Relaxed structures from a DFT study of the aqueous cleavage of the Si-N bond of Si(NHSiH3)(NH2)2-NH2 (a cluster model of silicon nitride) by H3PO4; 3 further explicit waters

They can include metastable forms and fragments. Learned potentials proposed many of the starting structures.

The reactants' complex (19 H, 4 N, 7 O, 1 P and 2 Si atoms, singlet), relaxed in B3LYP-D4 in a continuum of water:
33
pbc="F F F"
N 0.266 -0.996 -2.487
Si 0.674 -1.485 -0.896
N 1.369 -3.023 -0.79
N -0.584 -1.354 0.232
Si -1.394 -2.608 1.117
N 1.886 -0.197 -0.405
O 0.57 1.826 2.557
P -0.137 2.301 1.324
O 0.627 2.297 0.025
O -0.637 3.825 1.503
O -1.472 1.435 1.197
O -0.581 1.774 -2.372
O 2.18 -0.359 2.403
O -2.892 1.746 -0.986
H -0.528 -1.472 -2.92
H 1.021 -0.926 -3.172
H 1.709 -3.417 0.086
H 1.814 -3.46 -1.595
H -0.906 -0.409 0.471
H -2.42 -1.95 1.96
H -0.462 -3.368 1.99
H -2.054 -3.586 0.215
H 2.711 -0.157 -1.014
H -2.124 1.779 -1.62
H -0.117 2.043 -1.542
H -2.043 1.616 0.383
H -1.112 3.984 2.336
H -0.329 0.825 -2.475
H 2.213 -0.358 0.575
H 1.464 0.763 -0.377
H 3.016 -0.137 2.839
H 1.61 0.446 2.508
H -3.337 2.603 -1.072

The products' complex (19 H, 4 N, 7 O, 1 P and 2 Si atoms, singlet), relaxed in B3LYP-D4 in a continuum of water:
33
pbc="F F F"
N 0.082 0.821 -1.893
Si 0.836 0.25 -0.169
N 1.435 -0.293 1.593
N 2.343 -0.193 -0.878
Si 3.002 -0.114 -2.479
N -2.511 1.811 1.909
O -2.86 -1.155 0.047
P -1.577 -1.427 0.792
O -0.377 -0.893 -0.126
O -1.274 -2.859 1.147
O -1.499 -0.549 2.107
O -2.705 1.236 -1.212
O 0.551 1.753 0.489
O 1.378 -3.243 1.598
H -2.837 0.345 -0.79
H -3.39 1.94 2.416
H 2.261 0.213 1.925
H 0.684 -0.129 2.272
H 3.022 -0.579 -0.222
H 3.036 1.279 -3
H 2.205 -0.912 -3.448
H 4.382 -0.65 -2.42
H 0.184 2.453 -0.068
H -1.867 2.538 2.228
H 1.635 -1.309 1.634
H -0.919 1.063 -1.74
H 0.067 0.07 -2.591
H -2.699 1.981 0.916
H -3.337 1.273 -1.946
H 1.755 -3.629 0.794
H -1.929 0.435 2.035
H 0.405 -3.164 1.413
H 0.521 1.636 -2.333

An intermediate (19 H, 4 N, 7 O, 1 P and 2 Si atoms, singlet), relaxed in B3LYP-D4 in a continuum of water:
33
pbc="F F F"
N 1.656 0.183 -1.257
Si -0.05 0.399 -0.92
N -0.448 -0.71 -2.522
N -0.974 1.74 -1.495
Si -1.886 2.065 -2.932
N 0.438 1.327 0.737
O 0.624 -2.722 1.176
P 2.056 -2.093 1.558
O 1.83 -0.738 2.2
O 2.791 -1.871 0.152
O 2.811 -3.127 2.324
O -2.104 0.009 2.154
O -0.819 -0.798 -0.041
O -0.164 -0.476 3.971
H -1.454 -0.164 2.887
H -0.374 1.615 1.291
H -1.449 -0.903 -2.634
H -0.011 -1.63 -2.401
H -0.969 2.546 -0.87
H -1.036 2.054 -4.153
H -2.502 3.404 -2.78
H -2.949 1.048 -3.146
H 0.045 -2.071 0.694
H 1.005 2.169 0.594
H -0.103 -0.353 -3.42
H 2.284 0.912 -0.917
H 2.373 -1.128 -0.395
H 0.989 0.675 1.332
H -2.883 -0.526 2.365
H 0.613 -0.574 3.354
H -1.322 -0.512 0.773
H 0.055 0.277 4.541
H 1.925 -0.028 -2.218

An intermediate (19 H, 4 N, 7 O, 1 P and 2 Si atoms, singlet), relaxed in B3LYP-D4 in a continuum of water:
33
pbc="F F F"
N -0.149 1.796 -0.67
Si 0.805 0.759 0.707
N 1.471 -0.346 2.206
N 2.196 0.393 -0.345
Si 2.326 -0.94 -1.412
N -0.784 1.146 1.838
O -0.39 -2.613 1.657
P -0.996 -1.799 0.549
O -0.009 -0.67 0.071
O -2.339 -1.157 0.852
O -1.118 -2.74 -0.741
O -2.859 0.608 -1.089
O 1.459 2.192 1.42
O -1.776 -1.208 -2.841
H -2.787 -0.031 -0.325
H -0.602 1.052 2.841
H 2.456 -0.56 2.03
H 1.431 0.108 3.122
H 2.964 1.06 -0.382
H 1.308 -0.97 -2.501
H 2.279 -2.27 -0.746
H 3.656 -0.842 -2.084
H 2.4 2.335 1.251
H -1.106 2.111 1.714
H 0.976 -1.249 2.276
H -0.133 2.801 -0.48
H -1.132 1.518 -0.816
H -1.579 0.525 1.621
H -3.786 0.882 -1.133
H -2.202 -0.478 -2.327
H -1.38 -2.23 -1.562
H -0.926 -0.845 -3.135
H 0.325 1.662 -1.566

An intermediate (19 H, 4 N, 7 O, 1 P and 2 Si atoms, singlet), relaxed in B3LYP-D4 in a continuum of water:
33
pbc="F F F"
N 0.421 -2.236 -0.15
Si -0.739 -0.695 0.162
N -0.367 -0.19 -1.594
N -2.151 -1.641 0.377
Si -2.468 -3.351 0.393
N -1.696 0.981 0.333
O -0.011 2.958 -0.621
P 1.487 2.699 -0.72
O 1.8 1.403 -1.477
O 2.127 3.839 -1.713
O 2.202 2.816 0.62
O 2.935 -0.908 -0.735
O 0.332 -0.275 1.327
O 0.543 2.081 2.55
H -1.986 1.156 1.301
H 1.209 2.42 1.879
H -0.161 -0.974 -2.224
H 0.492 0.455 -1.618
H -2.999 -1.104 0.563
H -1.685 -4.044 1.449
H -3.915 -3.528 0.648
H -2.106 -3.983 -0.902
H 3.434 -0.804 0.089
H -2.548 1.036 -0.235
H -1.129 0.331 -2.04
H 0.532 -2.811 0.691
H 0.169 -2.869 -0.917
H -1.085 1.791 0.041
H 2.597 0.004 -0.949
H 2.04 4.735 -1.35
H 0.317 0.599 1.805
H 1.035 1.98 3.378
H 1.375 -1.87 -0.363

An intermediate (19 H, 4 N, 7 O, 1 P and 2 Si atoms, singlet), relaxed in B3LYP-D4 in a continuum of water:
33
pbc="F F F"
N -0.162 -0.471 1.888
Si 0.675 -0.73 0.366
N 1.585 0.61 -0.306
N 0.565 -2.229 -0.486
Si -0.077 -2.542 -2.063
N 2.283 -1.318 1.361
O 1.077 3.017 0.838
P -0.502 3.068 1.09
O -1.183 2.406 -0.105
O -0.745 2.15 2.378
O -0.9 4.465 1.422
O -0.111 2.701 -2.638
O -0.835 -0.08 -0.552
O -3.087 -1.29 0.035
H -3.462 -1.745 -0.736
H 3.066 -1.544 0.738
H 1.287 0.904 -1.237
H 2.6 0.514 -0.324
H 1.104 -3.007 -0.108
H 0.437 -3.868 -2.49
H -1.562 -2.59 -2.096
H 0.353 -1.518 -3.05
H 2.113 -2.158 1.925
H 2.628 -0.601 2.01
H 1.35 2.12 0.443
H -1.15 -0.73 1.88
H -0.491 1.178 2.228
H -0.14 1.792 -2.971
H -0.484 2.638 -1.727
H -1.008 0.923 -0.398
H -1.706 -0.546 -0.355
H -3.769 -0.656 0.308
H 0.251 -0.863 2.734

An intermediate (19 H, 4 N, 7 O, 1 P and 2 Si atoms, singlet), relaxed in B3LYP-D4 in a continuum of water:
33
pbc="F F F"
N -1.11 2.205 -0.519
Si -0.6 0.3 -0.801
N -0.003 -1.564 -0.965
N -1.802 0.124 -2.03
Si -2.312 -1.182 -3.048
N 1.038 0.852 -1.117
O 1.863 0.302 2.904
P 1.527 1.834 2.438
O 0.035 1.942 2.23
O 2.298 1.862 1.052
O 2.169 2.801 3.377
O 1.969 -1.873 1.157
O -1.003 -0.024 0.783
O -0.661 -2.381 2.224
H 2.862 -2.247 1.124
H 1.808 1.431 0.266
H -0.724 -2.245 -0.708
H 0.769 -1.717 -0.289
H -2.341 0.969 -2.219
H -3.41 -0.679 -3.905
H -2.794 -2.346 -2.259
H -1.206 -1.681 -3.908
H 1.37 0.021 3.693
H 1.119 1.707 -1.669
H 0.359 -1.837 -1.885
H -2.113 2.309 -0.336
H -0.631 2.563 0.319
H 1.694 0.177 -1.511
H 2.03 -1.081 1.735
H -0.885 -1.553 1.741
H -0.709 0.678 1.428
H 0.28 -2.5 1.997
H -0.886 2.833 -1.298
